Relaxed structures from a DFT study of interstitial H in amorphous Ga-Zn oxide (Ga:Zn = 2:1)

They can include metastable forms and reference structures, such as a clean host or a free molecule. Learned potentials proposed many of the starting structures, and made any amorphous part.

A periodic cell (Ga48HO96Zn24, charge +1), relaxed in HSE06:
169
Lattice="12.9388 0 0 0 12.9388 0 0 0 12.9388" pbc="T T T"
O 10.202 12.385 0.018
Zn 0.529 2.947 0.087
O 1.285 8.789 0.143
O 7.479 1.225 0.186
O 3.861 5.408 0.212
Ga 5.494 4.536 0.28
O 9.039 4.76 0.393
O 4.269 8.295 0.35
Zn 3.797 12.67 0.492
Ga 9.166 0.79 0.755
Ga 5.267 9.738 0.859
O 6.98 9.078 0.962
O 11.735 10.082 1.036
O 6.174 5.974 1.199
Ga 10.182 6.034 1.152
O 5.309 3.057 1.323
Ga 0.988 7.379 1.262
Ga 4.393 6.833 1.448
O 1.897 12.417 1.374
Ga 6.251 1.516 1.5
O 10.358 2.028 1.478
Ga 10.569 11.511 1.638
O 9.739 7.737 1.676
O 4.996 0.256 1.846
O 0.461 2.474 1.938
O 2.544 7.056 2.213
O 12.082 12.55 2.205
Ga 11.887 1.457 2.294
Zn 7.956 8.053 2.311
Ga 11.148 8.821 2.311
O 9.016 12.617 2.271
O 12.497 7.531 2.385
O 10.817 5.022 2.487
O 4.82 10.001 2.599
O 9.916 10.201 2.796
Ga 0.81 11.95 2.805
O 2.888 4.168 2.859
Zn 6.519 5.505 3.063
O 1.21 10.124 3.143
O 7.112 1.535 3.208
Zn 4.448 3.221 3.169
Ga 1.203 3.503 3.24
Zn 3.075 10.234 3.155
O 4.962 6.804 3.271
Ga 2.483 5.849 3.59
O 8.206 6.311 3.615
Ga 7.854 12.833 3.642
Zn 4.762 12.876 3.746
Ga 9.61 5.055 3.837
O 0.76 5.186 3.759
O 7.384 8.973 4.016
O 11.779 1.702 4.126
O 5.909 4.087 4.119
Zn 12.341 6.455 4.101
Ga 5.833 10.01 4.142
O 6.502 11.735 4.219
O 11.697 9.192 4.293
Zn 8.898 10.145 4.345
Zn 9.956 1.907 4.42
O 3.438 11.678 4.377
H 11.291 10.025 4.541
O 0.886 12.648 4.514
O 4.726 1.719 4.609
O 8.997 3.487 4.567
Ga 6.506 2.51 4.726
Ga 0.584 9.244 4.678
O 1.412 2.71 4.883
O 8.934 0.408 5.047
O 10.753 5.912 5.045
Ga 4.738 7.191 5.03
Ga 0.29 1.26 5.244
Zn 7.723 7.405 5.206
O 0.804 7.534 5.249
O 3.175 6.228 5.277
O 4.712 9.039 5.27
Ga 2.286 11.785 5.807
O 1.07 10.367 6.034
O 6.141 6.755 6.107
O 9.086 10.731 6.097
Zn 3.733 1.685 6.268
O 7.106 2.33 6.434
O 9.155 7.961 6.483
Zn 8.791 3.367 6.557
Ga 1.164 3.548 6.569
Ga 9.891 6.276 6.561
Ga 1.908 6.657 6.593
Ga 9.05 12.492 6.649
O 2.124 0.537 6.678
O 8.354 5.233 6.722
O 12.744 2.242 6.817
O 0.61 5.268 7.018
O 2.898 3.24 7.109
O 3.566 11.119 7.135
Zn 4.167 9.314 7.166
Ga 6.743 5.731 7.509
Ga 9.201 9.504 7.475
O 10.617 12.766 7.49
O 2.465 8.162 7.6
Zn 0.948 9.345 7.651
O 4.891 0.919 7.753
O 9.852 2.501 7.842
O 7.588 12.666 7.787
Ga 6.674 1.359 7.926
Ga 11.429 1.484 7.994
O 10.672 5.69 8.098
O 3.005 5.773 8.172
O 5.67 4.468 8.267
O 12.741 7.773 8.323
Ga 3.821 4.17 8.387
Ga 12.479 5.986 8.413
O 10.688 10.019 8.415
Ga 4.169 12.287 8.387
O 12.796 0.143 8.459
Ga 1.537 0.729 8.453
O 7.737 9.809 8.533
O 4.893 8.175 8.568
Ga 11.66 11.65 8.732
O 7.592 6.684 8.874
Ga 3.377 7.315 9.103
O 0.175 10.363 9.1
Ga 7.272 11.454 9.187
Ga 9.316 6.208 9.35
Zn 6.655 8.328 9.276
Ga 11.771 8.874 9.437
O 2.674 12.584 9.425
O 1.525 2.242 9.507
O 5.42 11.478 9.498
O 7.201 2.062 9.577
Zn 9.594 2.943 9.726
O 11.508 2.131 9.804
O 10.282 7.654 9.877
O 4.09 3.269 10.038
Zn 6.059 3.57 10.022
O 12.834 5.266 10.057
Zn 1.738 10.997 10.145
Zn 0.042 3.302 10.249
O 9.094 4.711 10.386
O 10.992 12.178 10.385
O 3.194 9.734 10.519
O 7.949 12.103 10.717
O 2.853 6.844 10.815
Ga 2.779 2.278 10.876
Ga 4.855 10.4 10.914
O 6.261 9.192 11.012
Zn 7.795 1.021 11.141
Ga 11.262 0.84 11.226
O 11.871 9.014 11.286
Zn 9.583 11.306 11.404
O 9.659 1.811 11.631
O 6.498 4.429 11.691
Ga 10.226 8.065 11.69
O 1.875 3.673 11.78
Ga 12.394 5.615 11.83
O 8.351 7.118 11.817
O 0.79 11.356 11.827
Ga 8.099 5.304 11.873
Ga 2.488 5.426 11.964
Zn 2.842 8.484 11.963
O 9.204 9.551 12.019
O 2.762 0.884 12.114
O 11.97 3.874 12.209
Ga 7.564 8.752 12.208
O 12.745 1.158 12.337
Ga 12.872 9.905 12.543
O 11.093 6.648 12.558
O 4.758 11.09 12.645
Ga 1.175 12.922 12.665
Zn 10.255 3.312 12.921
O 0.943 6.019 12.866

A periodic cell (Ga48HO96Zn24, charge -1), relaxed in r2SCAN:
169
Lattice="12.9388 0 0 0 12.9388 0 0 0 12.9388" pbc="T T T"
Zn 10.329 3.36 0.001
Zn 0.595 2.976 0.083
O 1.311 8.819 0.149
O 10.11 12.303 0.118
O 7.481 1.147 0.249
O 3.901 5.417 0.17
Ga 5.508 4.499 0.291
O 4.339 8.304 0.265
O 9.045 4.705 0.478
Zn 3.709 12.761 0.566
O 6.946 9.251 0.75
Ga 9.23 0.857 0.76
Ga 5.211 9.816 0.849
O 11.784 10.122 1.124
O 6.183 5.939 1.221
Ga 10.115 6.066 1.235
O 5.317 3.003 1.312
Ga 1.034 7.386 1.262
Ga 4.459 6.85 1.396
O 1.868 12.488 1.404
O 10.445 2.089 1.49
Ga 6.256 1.459 1.556
O 9.785 7.797 1.749
Ga 10.609 11.555 1.722
O 4.962 0.234 1.893
O 0.532 2.547 1.943
Zn 8.241 8.905 2.101
O 2.625 7.12 2.155
O 12.14 12.583 2.217
Ga 11.978 1.502 2.285
O 12.575 7.525 2.399
Ga 11.231 8.82 2.364
O 10.921 5.029 2.478
O 9.24 12.917 2.521
O 4.808 9.867 2.634
O 9.675 10.258 2.674
O 2.964 4.175 2.835
Ga 0.857 11.948 2.863
Zn 6.63 5.503 3.069
Zn 4.5 3.205 3.167
Ga 1.251 3.612 3.248
O 1.182 10.121 3.224
O 7.094 1.421 3.26
O 4.835 6.606 3.313
Zn 3.078 10.075 3.307
Ga 2.714 5.901 3.547
O 8.339 6.082 3.691
Ga 7.842 12.683 3.721
Ga 9.729 4.865 3.849
O 0.92 5.318 3.761
Zn 4.706 12.827 3.786
O 7.507 8.972 3.943
Zn 9.81 1.578 4.028
O 11.718 1.748 4.101
O 5.977 4.037 4.1
Zn 12.373 6.456 4.106
Ga 5.952 9.917 4.123
O 11.495 9.244 4.214
O 6.388 11.705 4.184
O 3.3 11.687 4.345
O 9.065 3.268 4.461
O 4.695 1.701 4.606
Zn 9.736 9.999 4.586
O 0.831 12.701 4.562
Ga 6.51 2.442 4.745
Ga 0.326 9.324 4.726
O 1.352 2.768 4.884
Zn 7.874 7.402 5.025
O 10.878 5.705 5.093
Ga 4.809 7.173 5.071
O 8.849 0.293 5.161
Ga 0.193 1.331 5.218
O 3.177 6.314 5.326
O 0.662 7.626 5.35
O 4.74 9.03 5.26
Ga 2.194 11.808 5.822
O 6.282 6.749 6.038
O 0.932 10.427 6.083
O 9.021 10.621 6.176
Zn 3.72 1.721 6.26
Zn 8.854 3.201 6.394
O 9.256 7.89 6.436
O 7.095 2.27 6.46
Ga 9.913 6.162 6.531
Ga 1.146 3.58 6.585
Ga 1.848 6.731 6.564
O 2.144 0.558 6.718
O 8.42 5.068 6.711
Ga 8.948 12.374 6.763
O 12.747 2.229 6.867
O 0.599 5.299 7.022
O 2.891 3.274 7.098
O 3.526 11.138 7.122
Zn 4.183 9.35 7.166
Ga 6.842 5.7 7.447
Ga 9.117 9.38 7.548
O 2.453 8.212 7.598
O 10.548 12.689 7.567
O 4.865 1.007 7.75
Zn 0.9 9.355 7.67
O 9.825 2.431 7.792
O 7.487 12.533 7.886
Ga 6.69 1.273 7.96
Ga 11.378 1.43 8.004
O 10.701 5.628 8.105
O 2.983 5.792 8.193
O 5.688 4.518 8.26
Ga 4.085 12.381 8.341
Ga 1.456 0.785 8.445
Ga 3.837 4.205 8.368
Ga 12.487 5.996 8.439
O 12.753 7.785 8.393
O 12.735 0.131 8.513
O 10.598 9.953 8.521
O 4.894 8.196 8.561
O 7.629 9.68 8.553
O 7.694 6.675 8.793
Ga 11.584 11.609 8.795
Ga 3.365 7.346 9.087
O 0.118 10.357 9.139
Ga 9.362 6.142 9.356
Ga 7.149 11.262 9.425
O 2.595 12.639 9.425
O 1.445 2.298 9.516
Zn 6.579 8.214 9.459
Ga 11.733 8.841 9.52
O 7.292 2.11 9.573
Zn 9.428 2.926 9.607
O 5.306 11.76 9.556
O 11.384 2.127 9.821
O 4.105 3.259 10.004
Zn 6.082 3.597 9.994
O 10.358 7.525 9.983
O 12.854 5.278 10.084
Zn 1.676 11.041 10.132
Zn 12.864 3.307 10.264
O 9.103 4.658 10.423
O 3.156 9.798 10.498
O 11.018 12.133 10.493
O 8.075 12.208 10.661
Ga 2.757 2.303 10.846
O 2.837 6.901 10.808
O 6.421 9.921 10.876
Ga 4.733 10.638 10.93
H 6.366 7.548 11.068
Ga 11.234 0.844 11.241
Zn 7.81 1.05 11.186
O 11.83 9.027 11.37
Zn 9.545 11.254 11.464
O 6.537 4.363 11.711
O 9.666 1.761 11.811
O 1.927 3.699 11.792
Ga 10.187 8.017 11.79
O 0.777 11.374 11.849
Ga 8.129 5.269 11.936
Ga 2.515 5.458 11.937
Ga 12.407 5.646 11.861
O 9.086 9.482 11.895
Zn 2.855 8.54 11.95
Ga 7.38 8.648 11.97
O 2.712 0.93 12.119
O 8.491 7.048 12.064
O 12.021 3.871 12.176
O 12.707 1.187 12.375
Ga 12.868 9.923 12.587
Ga 1.137 0.006 12.683
O 11.144 6.647 12.675
O 4.538 11.158 12.711
O 0.983 6.024 12.872

A periodic cell (Ga48HO96Zn24, charge -1), relaxed in HSE06:
169
Lattice="12.9388 0 0 0 12.9388 0 0 0 12.9388" pbc="T T T"
Zn 10.33 3.35 0.018
Zn 0.593 2.972 0.086
O 1.303 8.801 0.137
O 10.1 12.288 0.135
O 3.906 5.412 0.161
O 7.489 1.141 0.262
Ga 5.515 4.504 0.287
O 4.341 8.302 0.281
O 9.051 4.712 0.45
Zn 3.711 12.759 0.566
O 6.954 9.256 0.745
Ga 9.233 0.844 0.771
Ga 5.22 9.809 0.854
O 11.788 10.116 1.124
O 6.169 5.934 1.232
Ga 10.112 6.072 1.217
O 5.335 3.008 1.304
Ga 1.034 7.374 1.255
Ga 4.454 6.84 1.396
O 1.863 12.495 1.403
O 10.449 2.071 1.495
Ga 6.262 1.463 1.559
O 9.792 7.796 1.749
Ga 10.616 11.547 1.728
O 4.952 0.261 1.893
O 0.521 2.552 1.952
O 2.62 7.094 2.143
Zn 8.249 8.909 2.104
O 12.142 12.578 2.223
Ga 11.979 1.494 2.294
O 12.579 7.523 2.391
Ga 11.237 8.815 2.358
O 10.896 5.028 2.459
O 9.234 12.911 2.531
O 4.813 9.877 2.634
O 9.69 10.256 2.683
O 2.959 4.163 2.851
Ga 0.86 11.955 2.866
Zn 6.626 5.494 3.075
Zn 4.5 3.193 3.153
O 1.192 10.133 3.23
O 7.085 1.419 3.271
Ga 1.247 3.613 3.253
O 4.815 6.6 3.315
Zn 3.089 10.092 3.32
Ga 2.719 5.893 3.544
O 8.329 6.079 3.702
Ga 7.841 12.69 3.729
Ga 9.729 4.878 3.843
O 0.925 5.319 3.756
Zn 4.715 12.828 3.785
O 7.495 8.967 3.937
Zn 9.808 1.582 4.037
O 11.718 1.723 4.106
O 5.971 4.021 4.095
Zn 12.389 6.467 4.113
Ga 5.954 9.917 4.121
O 11.514 9.239 4.206
O 6.395 11.7 4.177
O 3.305 11.695 4.359
O 9.091 3.28 4.464
O 4.687 1.697 4.616
Zn 9.772 10 4.594
O 0.839 12.709 4.562
Ga 0.337 9.331 4.722
Ga 6.487 2.433 4.754
O 1.333 2.779 4.89
Zn 7.861 7.407 5.029
O 10.873 5.729 5.08
Ga 4.802 7.171 5.067
O 8.844 0.295 5.168
Ga 0.194 1.333 5.221
O 3.169 6.324 5.322
O 4.748 9.024 5.259
O 0.667 7.638 5.357
Ga 2.197 11.811 5.828
O 6.269 6.739 6.035
O 0.939 10.428 6.08
O 9.043 10.629 6.175
Zn 3.717 1.717 6.276
Zn 8.841 3.213 6.389
O 9.251 7.898 6.438
O 7.088 2.269 6.46
Ga 9.911 6.174 6.519
Ga 1.143 3.579 6.592
Ga 1.848 6.731 6.564
O 2.14 0.553 6.727
O 8.421 5.082 6.715
Ga 8.951 12.377 6.765
O 12.75 2.225 6.868
O 0.606 5.3 7.032
O 2.885 3.275 7.103
O 3.528 11.14 7.127
Zn 4.175 9.347 7.163
Ga 6.84 5.702 7.444
Ga 9.122 9.39 7.545
O 2.445 8.201 7.605
O 10.541 12.695 7.58
Zn 0.892 9.35 7.665
O 4.87 0.995 7.754
O 9.837 2.446 7.778
O 7.493 12.539 7.886
Ga 6.69 1.271 7.961
Ga 11.374 1.432 8.003
O 10.699 5.654 8.092
O 2.993 5.787 8.19
O 5.689 4.518 8.258
Ga 4.083 12.377 8.348
Ga 3.842 4.203 8.365
Ga 12.481 6.001 8.439
O 12.75 7.785 8.403
O 12.727 0.134 8.508
Ga 1.449 0.777 8.451
O 7.636 9.696 8.543
O 10.604 9.956 8.515
O 4.881 8.197 8.566
O 7.688 6.681 8.784
Ga 11.582 11.614 8.804
Ga 3.364 7.334 9.085
O 0.117 10.361 9.135
Ga 9.356 6.155 9.34
Zn 6.576 8.226 9.443
Ga 7.146 11.264 9.423
O 2.59 12.633 9.419
O 1.44 2.286 9.523
Ga 11.732 8.848 9.517
O 7.29 2.106 9.574
Zn 9.424 2.934 9.588
O 5.306 11.761 9.56
O 11.373 2.124 9.818
O 4.099 3.25 9.995
Zn 6.076 3.593 9.994
O 10.352 7.532 9.971
O 12.832 5.272 10.079
Zn 1.676 11.037 10.144
Zn 12.857 3.302 10.263
O 9.091 4.669 10.395
O 3.166 9.814 10.524
O 11.018 12.138 10.499
O 8.069 12.205 10.659
Ga 2.752 2.305 10.846
O 2.842 6.892 10.805
O 6.424 9.92 10.867
Ga 4.744 10.645 10.941
H 6.376 7.556 11.078
Ga 11.233 0.849 11.238
Zn 7.814 1.044 11.194
O 11.829 9.025 11.364
Zn 9.538 11.26 11.471
O 6.537 4.378 11.706
O 9.67 1.747 11.823
O 1.931 3.698 11.794
Ga 10.186 8.014 11.773
Ga 8.134 5.273 11.914
Ga 2.516 5.456 11.939
Ga 12.405 5.637 11.858
O 9.09 9.476 11.885
O 0.777 11.366 11.863
Zn 2.865 8.534 11.952
Ga 7.387 8.655 11.97
O 2.709 0.927 12.112
O 8.494 7.048 12.056
O 12.021 3.867 12.179
O 12.713 1.181 12.364
Ga 12.867 9.911 12.587
Ga 1.138 0.003 12.68
O 11.143 6.645 12.659
O 4.561 11.159 12.721
O 0.98 6.019 12.861

A periodic cell (Ga48HO96Zn24, charge -1), relaxed in r2SCAN:
169
Lattice="12.9388 0 0 0 12.9388 0 0 0 12.9388" pbc="T T T"
Zn 0.649 3.004 0.096
O 1.053 6.134 0.067
O 10.102 12.398 0.079
O 7.461 1.192 0.231
O 1.364 8.916 0.184
Ga 5.446 4.35 0.343
O 4.052 5.568 0.339
O 4.498 8.308 0.32
O 9.104 4.781 0.426
Zn 3.698 12.685 0.461
O 7.077 9.803 0.719
Ga 9.208 0.925 0.756
Ga 5.248 9.921 0.868
O 11.709 10.141 1.032
O 5.127 2.824 1.279
O 6.474 5.562 1.26
Ga 10.153 6.103 1.252
O 10.454 2.147 1.418
Ga 5.159 6.965 1.444
Ga 1.019 7.567 1.395
O 1.865 12.467 1.354
Ga 6.18 1.348 1.529
O 9.645 7.82 1.649
Ga 10.595 11.595 1.669
O 4.978 0.023 1.817
O 0.523 2.578 1.947
H 6.471 7.857 2.041
Zn 8.017 8.764 2.134
Ga 11.969 1.522 2.246
O 12.145 12.606 2.176
O 12.372 7.546 2.272
Ga 11.073 8.887 2.304
O 9.221 0.038 2.502
O 10.933 5.087 2.519
O 2.45 7.651 2.548
O 4.763 9.923 2.628
O 9.614 10.299 2.578
O 2.918 4.239 2.762
Ga 0.888 11.953 2.85
O 7.027 1.381 3.225
Zn 4.369 3.159 3.151
Ga 1.206 3.721 3.216
Zn 6.755 5.256 3.162
Zn 2.917 9.643 3.189
O 0.993 10.12 3.18
O 4.741 6.444 3.267
Ga 2.748 6.023 3.419
O 0.905 5.462 3.586
Zn 4.556 12.624 3.692
Ga 7.8 12.658 3.684
O 8.348 6.072 3.781
Ga 9.767 4.877 3.901
Zn 9.774 1.582 3.961
Zn 12.307 6.511 4.019
O 11.683 1.775 4.06
O 5.865 3.913 4.121
O 7.581 9.065 4.087
Ga 5.909 9.895 4.105
O 11.326 9.191 4.192
O 3.147 11.46 4.224
O 6.349 11.689 4.196
O 9.081 3.278 4.454
Zn 9.537 9.985 4.483
O 0.861 12.79 4.521
O 4.577 1.552 4.553
Ga 6.359 2.29 4.734
Ga 0.155 9.377 4.695
O 1.302 2.877 4.86
Ga 4.795 7.054 5.04
O 8.809 0.315 5.112
O 10.907 5.703 5.147
Zn 7.86 7.411 5.087
Ga 0.167 1.401 5.17
O 4.752 8.912 5.215
O 3.122 6.29 5.3
O 0.544 7.678 5.316
Ga 2.141 11.769 5.754
O 6.271 6.641 6.011
O 0.803 10.461 6.061
O 9.099 10.654 6.172
Zn 3.694 1.632 6.27
O 7.045 2.257 6.416
Zn 8.828 3.16 6.373
Ga 1.749 6.78 6.446
O 9.222 7.849 6.533
Ga 1.174 3.605 6.597
Ga 9.933 6.135 6.587
O 2.134 0.497 6.742
Ga 9.08 12.419 6.69
O 12.752 2.262 6.848
O 8.445 5.03 6.788
O 0.604 5.323 7.031
O 3.485 11.061 7.049
O 2.901 3.21 7.118
Zn 4.104 9.256 7.082
Ga 6.825 5.624 7.449
O 10.697 12.738 7.447
Ga 9.203 9.412 7.526
O 2.389 8.145 7.587
Zn 0.879 9.36 7.625
O 4.899 0.865 7.723
O 9.777 2.399 7.816
O 7.623 12.621 7.845
Ga 6.686 1.304 7.939
Ga 11.413 1.502 8.009
O 5.706 4.412 8.245
O 10.7 5.617 8.184
O 2.984 5.711 8.3
O 12.686 7.813 8.34
Ga 4.099 12.242 8.304
Ga 3.844 4.147 8.406
Ga 1.521 0.782 8.497
Ga 12.497 6.019 8.468
O 4.844 8.137 8.487
O 7.703 9.741 8.534
O 10.618 10.036 8.536
O 12.767 0.231 8.652
O 7.593 6.64 8.83
Ga 11.65 11.67 8.764
Ga 3.332 7.297 9.114
O 0.139 10.388 9.114
Zn 6.599 8.253 9.208
Ga 7.235 11.383 9.204
Ga 9.303 6.165 9.386
O 5.366 11.441 9.421
O 2.659 12.576 9.421
Ga 11.736 8.883 9.495
O 7.272 2.056 9.577
O 1.487 2.318 9.574
Zn 9.428 2.978 9.637
O 11.415 2.259 9.806
O 10.257 7.619 9.926
O 4.159 3.169 10.007
Zn 6.11 3.573 10.019
O 12.917 5.366 10.13
Zn 1.712 10.997 10.147
Zn 12.917 3.39 10.273
O 10.92 12.26 10.393
O 9.005 4.705 10.464
O 3.127 9.679 10.473
Ga 4.781 10.387 10.847
O 7.869 12.07 10.752
Ga 2.789 2.346 10.909
O 2.922 6.89 10.893
O 6.209 9.2 10.897
Ga 11.248 0.934 11.191
Zn 7.788 0.995 11.178
O 11.911 8.953 11.338
Zn 9.559 11.36 11.432
O 9.635 1.823 11.712
O 6.468 4.352 11.733
Ga 10.207 8.034 11.741
O 0.715 11.41 11.793
O 2.064 3.765 11.918
Ga 12.513 5.729 11.931
O 8.241 7.173 11.912
O 9.23 9.566 11.893
Ga 8.014 5.337 12.011
O 2.695 0.928 12.113
Ga 2.63 5.536 12.134
Zn 2.942 8.505 12.053
Ga 7.531 8.914 12.117
O 12.099 3.942 12.197
O 12.706 1.237 12.346
O 11.083 6.636 12.605
Ga 12.878 9.935 12.567
O 4.567 11.111 12.552
Ga 1.105 0.021 12.665
Zn 10.348 3.418 12.844

A periodic cell (Ga48HO96Zn24, charge -1), relaxed in HSE06:
169
Lattice="12.9388 0 0 0 12.9388 0 0 0 12.9388" pbc="T T T"
Zn 0.629 3.001 0.095
O 1.046 6.12 0.053
O 10.077 12.391 0.105
O 7.479 1.199 0.25
O 1.354 8.887 0.173
Ga 5.458 4.374 0.332
O 4.042 5.556 0.323
O 4.492 8.299 0.328
O 9.1 4.786 0.393
Zn 3.706 12.679 0.461
O 7.081 9.765 0.719
Ga 9.189 0.887 0.824
Ga 5.259 9.9 0.868
O 11.718 10.125 1.028
Ga 10.145 6.096 1.237
O 5.158 2.853 1.277
O 6.458 5.586 1.267
O 10.452 2.118 1.394
Ga 1.014 7.547 1.387
O 1.867 12.477 1.353
Ga 6.188 1.369 1.537
Ga 5.142 6.967 1.46
O 9.649 7.808 1.66
Ga 10.619 11.576 1.668
O 4.973 0.064 1.817
O 0.504 2.584 1.95
H 6.425 7.877 2.091
Zn 8.027 8.757 2.143
Ga 11.962 1.513 2.243
O 12.151 12.6 2.174
O 12.375 7.536 2.272
Ga 11.079 8.875 2.302
O 9.216 0.026 2.544
O 10.897 5.063 2.498
O 2.438 7.639 2.542
O 4.765 9.938 2.623
O 9.645 10.293 2.587
O 2.908 4.237 2.778
Ga 0.901 11.96 2.854
Zn 4.375 3.173 3.142
O 7.022 1.39 3.239
Ga 1.198 3.721 3.214
Zn 6.758 5.258 3.158
Zn 2.919 9.647 3.176
O 0.999 10.13 3.183
O 4.718 6.44 3.271
Ga 2.734 6.021 3.427
O 0.898 5.458 3.585
Zn 4.56 12.636 3.69
Ga 7.787 12.674 3.712
O 8.342 6.067 3.8
Ga 9.766 4.881 3.903
Zn 9.777 1.581 4.015
Zn 12.325 6.532 4.041
O 11.682 1.751 4.053
O 5.87 3.914 4.118
O 7.583 9.073 4.087
Ga 5.911 9.894 4.097
O 11.345 9.173 4.191
O 3.139 11.476 4.215
O 6.346 11.686 4.192
O 9.107 3.287 4.487
Zn 9.563 9.97 4.492
O 0.859 12.795 4.519
O 4.578 1.561 4.563
Ga 6.348 2.299 4.747
Ga 0.167 9.381 4.692
O 1.285 2.883 4.858
Ga 4.787 7.052 5.036
O 8.789 0.321 5.14
O 10.902 5.725 5.135
Zn 7.845 7.417 5.092
Ga 0.167 1.404 5.164
O 4.763 8.906 5.209
O 3.115 6.299 5.302
O 0.561 7.69 5.33
Ga 2.145 11.771 5.75
O 6.257 6.641 6.011
O 0.812 10.464 6.054
O 9.113 10.659 6.173
Zn 3.692 1.633 6.283
O 7.032 2.261 6.429
Zn 8.813 3.177 6.407
Ga 1.757 6.777 6.462
O 9.219 7.862 6.529
Ga 1.168 3.602 6.594
Ga 9.929 6.151 6.572
O 2.139 0.49 6.741
Ga 9.069 12.414 6.706
O 12.748 2.26 6.835
O 8.442 5.053 6.794
O 0.607 5.321 7.037
O 3.499 11.064 7.037
O 2.896 3.221 7.113
Zn 4.103 9.254 7.074
Ga 6.82 5.637 7.45
Ga 9.203 9.42 7.526
O 10.67 12.743 7.478
O 2.388 8.148 7.593
Zn 0.87 9.357 7.615
O 4.894 0.854 7.727
O 9.788 2.416 7.839
O 7.61 12.62 7.848
Ga 6.674 1.3 7.946
Ga 11.415 1.502 8.001
O 5.698 4.432 8.246
O 10.699 5.642 8.163
O 2.987 5.72 8.285
O 12.689 7.811 8.344
Ga 4.1 12.232 8.304
Ga 3.841 4.156 8.397
Ga 1.521 0.761 8.492
Ga 12.492 6.022 8.464
O 4.836 8.143 8.493
O 7.706 9.754 8.53
O 10.623 10.033 8.532
O 12.767 0.215 8.608
O 7.593 6.655 8.822
Ga 11.647 11.67 8.773
Ga 3.333 7.294 9.111
O 0.137 10.385 9.111
Zn 6.594 8.268 9.202
Ga 7.23 11.387 9.207
Ga 9.303 6.175 9.362
O 5.364 11.441 9.428
O 2.655 12.555 9.409
Ga 11.74 8.885 9.49
O 7.226 2.037 9.587
O 1.5 2.293 9.564
Zn 9.472 2.963 9.679
O 11.467 2.251 9.79
O 10.263 7.616 9.916
O 4.142 3.188 10.003
Zn 6.096 3.571 10.017
O 12.902 5.367 10.124
Zn 1.712 10.985 10.154
Zn 0.011 3.395 10.266
O 9.006 4.718 10.434
O 10.948 12.255 10.413
O 3.139 9.685 10.494
O 7.878 12.07 10.745
Ga 2.789 2.34 10.903
O 2.919 6.876 10.884
O 6.217 9.205 10.902
Ga 4.789 10.391 10.858
Ga 11.263 0.946 11.174
Zn 7.797 0.993 11.183
O 11.911 8.953 11.329
Zn 9.561 11.368 11.44
O 9.642 1.843 11.633
O 6.471 4.376 11.723
Ga 10.212 8.032 11.724
O 0.73 11.396 11.809
O 2.042 3.757 11.897
Ga 12.501 5.718 11.926
O 8.251 7.176 11.899
O 9.238 9.563 11.882
Ga 8.028 5.343 11.972
Zn 2.943 8.489 12.05
O 2.701 0.92 12.102
Ga 2.622 5.522 12.123
Ga 7.544 8.911 12.107
O 12.086 3.938 12.193
O 12.713 1.225 12.339
O 11.084 6.64 12.599
Ga 12.882 9.92 12.562
O 4.592 11.105 12.565
Ga 1.114 0.016 12.661
Zn 10.33 3.398 12.838
